Relaxed point defects in Nb3InO9 (Cc)

Each is one defect in a periodic cell, named by the atoms that it adds and removes. Nearby atoms may have rearranged, and its site needn't be the most stable one. Unless it was free, the lattice is the bulk crystal's, which may come from another functional.

In in place of one O atom (In9Nb24O71, charge +1), loosely relaxed in r2SCAN+rVV10:
104
Lattice="-3.4626 0 10.7065 -1.7313 9.7919 5.3533 -10.3365 2.448 -5.4029" pbc="T T T"
O -9.8 5.169 -2.908
O -8.861 2.76 -2.008
O -5.91 2.065 -1.936
Nb -9.756 6.122 -1.358
In -7.121 3.694 -1.241
Nb -4.569 1.124 -1.006
O -8.062 5.408 -0.569
O -10.657 4.644 -0.231
O -10.711 9.551 -0.23
O -4.054 2.112 0.521
O -9.654 2.144 0.659
O -6.716 2.82 0.727
O -9.709 7.047 0.658
O -6.778 7.779 0.71
Nb -2.139 1.173 1.188
O -12.425 2.801 1.245
O -0.453 0.419 1.311
Nb -10.563 3.683 1.317
Nb -10.622 8.592 1.326
Nb -5.153 3.734 1.38
In -7.969 6.121 1.423
O -3.316 4.609 1.834
O -8.93 4.414 2.127
O -8.972 9.324 2.119
O -6.016 5.268 2.166
O -11.592 5.125 2.426
O -11.58 10.055 2.444
O -2.316 2.204 2.721
O -4.902 2.806 3.096
O -4.857 7.714 3.098
O -10.607 2.766 3.335
O -10.611 7.609 3.314
O -7.617 2.024 3.384
O -7.598 6.98 3.373
Nb -2.958 3.779 3.795
Nb -2.992 8.66 3.866
Nb -5.964 1.318 4.004
O -1.289 4.517 3.959
Nb -11.463 6.027 4.002
Nb -5.916 6.303 3.957
O -13.3 6.968 3.996
Nb -11.497 10.99 3.999
In -8.86 3.605 4.114
In -8.902 8.495 4.118
O -4.21 5.199 4.521
O -4.311 10.095 4.545
O -6.935 4.626 4.618
O -9.802 5.348 4.807
O -9.803 10.254 4.762
O -7.01 9.298 4.96
O -12.456 4.626 5.134
O -12.438 9.55 5.135
O -3.045 2.736 5.373
O -3.229 7.632 5.406
O -5.651 2.255 5.735
O -5.83 6.84 5.84
O -11.381 2.159 6.027
O -11.45 7.037 6.002
O -8.311 2.887 6.133
O -8.523 7.684 6.117
Nb -3.656 1.237 6.396
Nb -6.789 4.09 6.429
Nb -3.825 6.118 6.527
Nb -12.382 3.654 6.684
O -2.171 5.328 6.651
Nb -12.374 8.573 6.672
In -9.762 6.116 6.834
Nb -6.918 8.436 6.832
In -9.65 10.967 6.754
O -5.108 9.441 7.196
O -5.055 4.592 7.293
O -10.679 9.3 7.431
O -10.681 4.39 7.468
O -7.782 5.255 7.565
O -7.798 9.994 7.626
In -6.228 1.729 7.803
O -13.282 10.051 7.819
O -4.038 2.233 8.032
O -4.025 7.09 8.088
O -6.599 7.62 8.553
O -12.286 7.663 8.693
O -9.322 6.977 8.8
Nb -4.7 8.616 9.205
Nb -4.623 3.805 9.254
O -3.031 9.376 9.338
Nb -7.73 6.122 9.436
In -10.539 8.632 9.423
Nb -13.248 11.001 9.366
O -5.912 5.202 9.89
O -5.888 10.122 9.91
O -11.521 10.318 10.13
O -8.644 4.599 10.242
O -8.621 9.6 10.327
O -4.958 2.661 10.698
O -4.901 7.6 10.761
O -7.498 7.027 11.175
Nb -5.569 6.127 11.903
O -3.913 5.325 12.042
Nb -8.612 8.535 11.976
In -11.357 11.016 12.129
O -6.855 9.666 12.601
O -9.586 10.004 13.023
O -5.782 7.175 13.431
O -4.78 9.406 14.73

In in place of one O atom (In9Nb24O71, charge +3), loosely relaxed in r2SCAN+rVV10:
104
Lattice="-3.4626 0 10.7065 -1.7313 9.7919 5.3533 -10.3365 2.448 -5.4029" pbc="T T T"
O -9.945 5.08 -2.94
O -5.87 2.036 -1.969
O -8.848 2.771 -2.043
Nb -4.259 1.145 -1.374
Nb -9.794 6.072 -1.361
In -7.055 3.621 -1.202
O -8.107 5.321 -0.604
O -10.701 4.613 -0.217
O -10.818 9.693 -0.032
O -3.995 2.078 0.413
O -9.693 7.031 0.617
O -9.68 2.129 0.712
O -6.767 7.714 0.693
O -6.702 2.813 0.759
In -12.225 11.478 1.052
Nb -2.292 1.354 1.174
Nb -10.653 3.687 1.347
Nb -5.141 3.686 1.429
In -7.938 6.061 1.386
Nb -10.62 8.488 1.376
O -3.304 4.535 1.823
O -8.952 4.394 2.1
O -8.958 9.302 2.108
O -6.042 5.184 2.191
O -11.532 5.198 2.434
O -11.579 10.088 2.513
O -2.32 2.167 2.78
O -4.937 7.648 3.038
O -4.877 2.775 3.113
O -7.595 2.037 3.434
O -10.606 2.765 3.384
O -7.623 6.917 3.377
O -10.588 7.703 3.367
Nb -3.083 8.568 3.687
Nb -3.018 3.747 3.915
O -13.334 11.799 3.945
O -1.306 4.446 4.022
Nb -11.485 6.111 4.006
Nb -5.995 1.237 4.096
In -8.802 3.687 4.088
Nb -6.05 6.131 4.095
In -8.768 8.597 4.084
Nb -11.439 11.04 4.156
O -4.194 10.098 4.402
O -4.199 5.233 4.499
O -9.8 5.396 4.778
O -9.758 10.3 4.807
O -6.901 4.587 4.875
O -6.864 9.485 4.859
O -12.435 4.612 5.067
O -12.393 9.503 5.134
O -3.188 2.708 5.43
O -3.214 7.617 5.363
O -5.771 2.116 5.789
O -5.766 7.006 5.772
O -11.575 2.195 6.091
O -8.497 2.853 6.086
O -11.439 6.971 6.07
O -8.42 7.825 6.057
Nb -3.85 1.175 6.542
Nb -3.908 6.038 6.553
O -14.227 7.727 6.633
O -2.176 0.409 6.704
Nb -12.161 3.957 6.735
O -2.189 5.359 6.683
In -9.558 6.214 6.729
Nb -12.363 8.543 6.681
Nb -6.897 3.634 6.768
Nb -6.814 8.592 6.795
In -9.639 10.978 6.824
O -5.015 9.483 7.15
O -5.049 4.55 7.198
O -10.527 4.501 7.502
O -7.726 5.215 7.532
O -10.687 9.29 7.46
O -7.728 10.106 7.564
O -13.309 10.009 7.831
O -4.024 7.135 8.035
O -4.052 2.172 8.086
O -6.629 2.782 8.462
O -6.596 7.665 8.454
O -12.318 7.601 8.705
O -9.305 6.952 8.761
Nb -4.692 3.7 9.207
Nb -4.701 8.612 9.255
Nb -13.248 11.001 9.34
O -3.033 4.469 9.354
Nb -7.742 6.094 9.42
In -10.569 8.576 9.439
O -5.906 5.173 9.865
O -5.911 10.107 9.857
O -8.618 4.574 10.231
O -8.649 9.482 10.202
O -11.621 10.254 10.156
O -4.805 2.64 10.777
O -4.879 7.565 10.753
O -7.489 7.003 11.109
Nb -5.568 6.013 11.859
Nb -8.63 8.517 12.022
In -11.478 11.027 12.125
O -6.811 9.449 12.476
O -9.52 10.073 12.86
O -5.791 7.044 13.396
O -4.853 9.305 14.722

In in place of one O atom (In9Nb24O71, charge +5), loosely relaxed in r2SCAN+rVV10:
104
Lattice="-3.4626 0 10.7065 -1.7313 9.7919 5.3533 -10.3365 2.448 -5.4029" pbc="T T T"
O -9.954 5.048 -2.985
O -8.898 2.786 -2.166
O -5.905 2.035 -1.972
Nb -4.28 1.096 -1.544
Nb -9.806 6.061 -1.384
O -11.637 6.896 -1.373
In -7.082 3.586 -1.181
O -8.123 5.299 -0.628
O -10.717 4.581 -0.261
O -10.67 9.536 -0.065
O -4.118 2.169 0.413
O -9.698 6.92 0.623
O -9.695 2.127 0.689
O -6.775 7.709 0.688
O -6.761 2.884 0.81
In -11.849 11.063 0.841
Nb -2.556 1.468 1.125
Nb -10.662 3.71 1.33
In -7.917 6.033 1.383
Nb -10.592 8.332 1.429
Nb -5.19 3.748 1.461
O -3.329 4.576 1.845
O -8.965 4.388 2.098
O -8.957 9.278 2.09
O -6.039 5.273 2.211
O -11.546 5.207 2.414
O -11.567 10.022 2.549
O -2.404 2.217 2.768
O -4.93 2.833 3.143
O -4.937 7.719 3.077
O -7.618 2.009 3.445
O -10.61 2.763 3.373
O -7.636 6.942 3.391
O -10.558 7.656 3.39
Nb -3.16 8.631 3.682
Nb -3.031 3.791 3.932
O -13.339 11.814 3.903
Nb -11.499 6.051 4.026
O -13.36 6.894 3.988
Nb -5.988 1.246 4.077
In -8.793 3.677 4.085
Nb -6.073 6.171 4.121
In -8.768 8.652 4.092
Nb -11.476 11.087 4.156
O -4.199 5.288 4.52
O -4.202 10.172 4.489
O -9.814 5.357 4.808
O -9.746 10.382 4.776
O -6.908 4.609 4.889
O -6.838 9.516 4.857
O -12.451 4.545 5.048
O -12.333 9.465 5.094
O -3.201 2.74 5.447
O -3.238 7.735 5.452
O -5.778 2.128 5.793
O -5.758 7.025 5.81
O -11.66 2.209 6.101
O -8.51 2.853 6.108
O -11.475 6.859 6.125
O -8.401 7.874 6.057
Nb -3.84 1.207 6.539
Nb -3.941 6.044 6.59
Nb -12.356 8.505 6.643
O -2.182 0.414 6.725
Nb -6.871 3.597 6.746
O -2.194 5.393 6.663
In -9.506 6.26 6.718
O -14.23 7.727 6.654
Nb -12.057 4.067 6.768
Nb -6.785 8.62 6.794
In -9.649 10.976 6.819
O -4.95 9.49 7.134
O -5.044 4.544 7.232
O -10.679 9.251 7.421
O -10.424 4.527 7.529
O -7.681 5.234 7.529
O -7.7 10.148 7.56
O -13.292 10.019 7.732
O -4.065 2.171 8.103
O -4.041 7.104 8.092
O -6.651 2.781 8.475
O -6.583 7.71 8.462
O -12.33 7.596 8.713
O -9.262 6.972 8.772
Nb -4.686 3.679 9.258
Nb -4.712 8.601 9.28
Nb -13.212 10.971 9.25
Nb -7.717 6.028 9.361
In -10.562 8.566 9.416
O -5.891 5.166 9.904
O -5.913 10.118 9.869
O -11.598 10.279 10.106
O -8.641 4.606 10.246
O -8.636 9.487 10.225
O -4.782 2.579 10.809
O -4.873 7.584 10.794
O -7.468 7 11.116
Nb -5.566 6.038 11.91
Nb -8.577 8.416 11.932
In -11.51 11.01 12.088
O -6.823 9.482 12.528
O -9.536 10.062 12.81
O -5.808 7.085 13.444
O -4.851 9.262 14.835

In in place of one O atom (In9Nb24O71, charge +4, atomic moments summing to 0.7 μB), loosely relaxed in r2SCAN+rVV10:
104
Lattice="-3.4626 0 10.7065 -1.7313 9.7919 5.3533 -10.3365 2.448 -5.4029" pbc="T T T"
O -9.95 5.071 -2.958
O -8.875 2.783 -2.109
O -5.885 2.042 -1.958
Nb -4.267 1.1 -1.494
Nb -9.802 6.073 -1.365
In -7.076 3.604 -1.187
O -8.117 5.314 -0.608
O -10.706 4.601 -0.233
O -10.781 9.671 -0.015
O -4.038 2.115 0.423
O -9.697 7.002 0.617
O -9.688 2.129 0.704
O -6.773 7.715 0.697
O -6.73 2.842 0.785
In -12.019 11.323 0.949
Nb -2.431 1.401 1.136
Nb -10.658 3.699 1.343
Nb -5.162 3.709 1.439
In -7.935 6.055 1.389
Nb -10.616 8.433 1.405
O -3.317 4.554 1.833
O -8.96 4.394 2.103
O -8.959 9.301 2.104
O -6.041 5.223 2.196
O -11.538 5.204 2.425
O -11.584 10.059 2.535
O -2.363 2.192 2.762
O -4.905 2.8 3.128
O -4.941 7.682 3.055
O -7.611 2.019 3.441
O -10.609 2.763 3.383
O -7.631 6.929 3.387
O -10.576 7.689 3.378
Nb -3.123 8.59 3.693
Nb -3.025 3.764 3.922
O -13.338 11.806 3.926
O -1.306 4.449 4.026
Nb -11.492 6.088 4.014
O -13.362 6.913 3.967
Nb -5.991 1.235 4.075
In -8.8 3.683 4.09
Nb -6.061 6.145 4.101
In -8.767 8.628 4.09
Nb -11.46 11.068 4.157
O -4.199 5.256 4.506
O -4.19 10.133 4.458
O -9.809 5.381 4.795
O -9.752 10.346 4.789
O -6.906 4.595 4.879
O -6.847 9.501 4.862
O -12.451 4.578 5.045
O -12.357 9.482 5.121
O -3.195 2.713 5.432
O -3.222 7.663 5.399
O -5.775 2.12 5.788
O -5.765 7.012 5.787
O -11.607 2.222 6.098
O -8.502 2.854 6.099
O -11.471 6.9 6.109
O -8.414 7.855 6.057
Nb -3.846 1.181 6.54
Nb -3.92 6.04 6.568
O -14.228 7.724 6.645
O -2.178 0.408 6.718
Nb -6.867 3.599 6.749
Nb -12.103 4.04 6.749
O -2.193 5.363 6.675
In -9.532 6.247 6.725
Nb -12.361 8.522 6.667
Nb -6.793 8.599 6.79
In -9.645 10.972 6.821
O -4.977 9.469 7.147
O -5.05 4.546 7.205
O -10.679 9.265 7.442
O -10.469 4.524 7.52
O -7.7 5.223 7.526
O -7.711 10.124 7.564
O -13.301 10.008 7.793
O -4.058 2.174 8.086
O -4.034 7.108 8.066
O -6.639 2.78 8.469
O -6.591 7.683 8.457
O -12.323 7.601 8.714
O -9.282 6.961 8.775
Nb -4.684 3.687 9.234
Nb -4.706 8.6 9.265
Nb -13.238 10.989 9.303
Nb -7.725 6.038 9.362
In -10.566 8.573 9.433
O -5.895 5.17 9.881
O -5.914 10.106 9.862
O -11.624 10.26 10.14
O -8.625 4.582 10.235
O -8.646 9.487 10.217
O -4.781 2.615 10.788
O -4.876 7.571 10.773
O -7.479 6.993 11.108
Nb -5.567 6.02 11.883
Nb -8.576 8.43 11.955
In -11.498 11.028 12.11
O -6.821 9.464 12.499
O -9.522 10.064 12.837
O -5.8 7.062 13.416
O -4.86 9.29 14.774

In in place of one Nb atom (In9Nb23O72, charge -2), loosely relaxed in r2SCAN+rVV10:
104
Lattice="-3.4626 0 10.7065 -1.7313 9.7919 5.3533 -10.3365 2.448 -5.4029" pbc="T T T"
O -9.836 5.17 -2.903
O -8.839 2.779 -1.988
O -5.873 2.032 -1.934
Nb -4.203 1.324 -1.35
In -7.054 3.696 -1.272
Nb -9.775 6.106 -1.349
O -8.075 5.381 -0.576
O -10.683 4.634 -0.213
O -10.713 9.505 -0.237
O -4.044 2.089 0.455
O -9.699 2.137 0.678
O -6.734 2.868 0.72
O -9.685 7.035 0.69
O -6.748 7.752 0.733
Nb -2.137 1.179 1.208
O -0.442 0.442 1.34
Nb -10.649 3.669 1.336
O -12.491 7.784 1.302
Nb -10.629 8.576 1.329
Nb -5.12 3.659 1.389
In -7.936 6.075 1.424
O -3.317 4.566 1.822
O -8.951 4.388 2.127
O -8.93 9.34 2.077
O -6.006 5.215 2.158
O -11.543 5.19 2.44
O -11.534 10.081 2.442
O -2.339 2.177 2.754
O -4.909 2.79 3.101
O -4.883 7.67 3.104
O -10.621 2.765 3.348
O -7.593 2.013 3.375
O -7.574 6.975 3.376
O -10.55 7.692 3.364
Nb -3.006 3.7 3.891
Nb -3.021 8.601 3.905
O -1.315 4.449 4.015
Nb -11.484 6.134 3.997
O -13.366 6.898 3.992
Nb -11.507 11.021 3.999
Nb -6.015 1.202 4.069
In -8.843 3.64 4.131
Nb -6.022 6.094 4.084
In -8.751 8.626 4.067
O -4.192 5.201 4.508
O -4.172 10.099 4.535
O -6.934 4.586 4.726
O -9.807 5.411 4.752
O -9.802 10.285 4.765
O -6.844 9.48 4.884
O -12.391 4.628 5.124
O -12.409 9.525 5.12
O -3.177 2.703 5.426
O -3.185 7.577 5.417
O -5.701 2.036 5.754
O -5.76 6.962 5.794
O -11.472 2.114 6.034
O -8.586 2.838 6.028
O -11.427 7.03 6.049
O -8.462 7.757 6.064
Nb -3.89 1.181 6.583
Nb -3.875 6.04 6.593
O -2.178 0.44 6.665
In -6.814 3.634 6.674
Nb -12.359 3.673 6.673
Nb -12.377 8.568 6.672
Nb -6.851 8.584 6.695
In -9.66 10.997 6.748
In -9.64 6.094 6.752
O -5.033 9.452 7.169
O -4.975 4.571 7.262
O -10.69 9.317 7.446
O -10.693 4.433 7.457
O -7.751 10.088 7.529
O -7.774 5.291 7.571
O -13.301 10.064 7.786
O -4.034 2.183 8.11
O -4.023 7.098 8.095
O -6.605 7.697 8.443
O -6.574 2.75 8.608
O -12.33 7.666 8.705
O -9.351 6.968 8.774
Nb -4.739 8.61 9.232
Nb -4.739 3.728 9.263
Nb -7.726 6.099 9.321
In -10.551 8.576 9.437
O -3.037 9.361 9.355
Nb -13.257 10.991 9.352
O -5.908 10.104 9.816
O -5.908 5.237 9.873
O -11.575 10.254 10.101
O -8.611 4.597 10.223
O -8.647 9.479 10.215
O -4.907 2.71 10.807
O -4.908 7.614 10.775
O -7.489 7.029 11.125
Nb -5.623 6.096 11.904
O -3.923 5.352 12.023
Nb -8.584 8.5 12.093
In -11.366 11.017 12.088
O -6.783 9.464 12.529
O -9.463 10.075 12.91
O -5.79 7.083 13.448
O -4.789 9.349 14.711
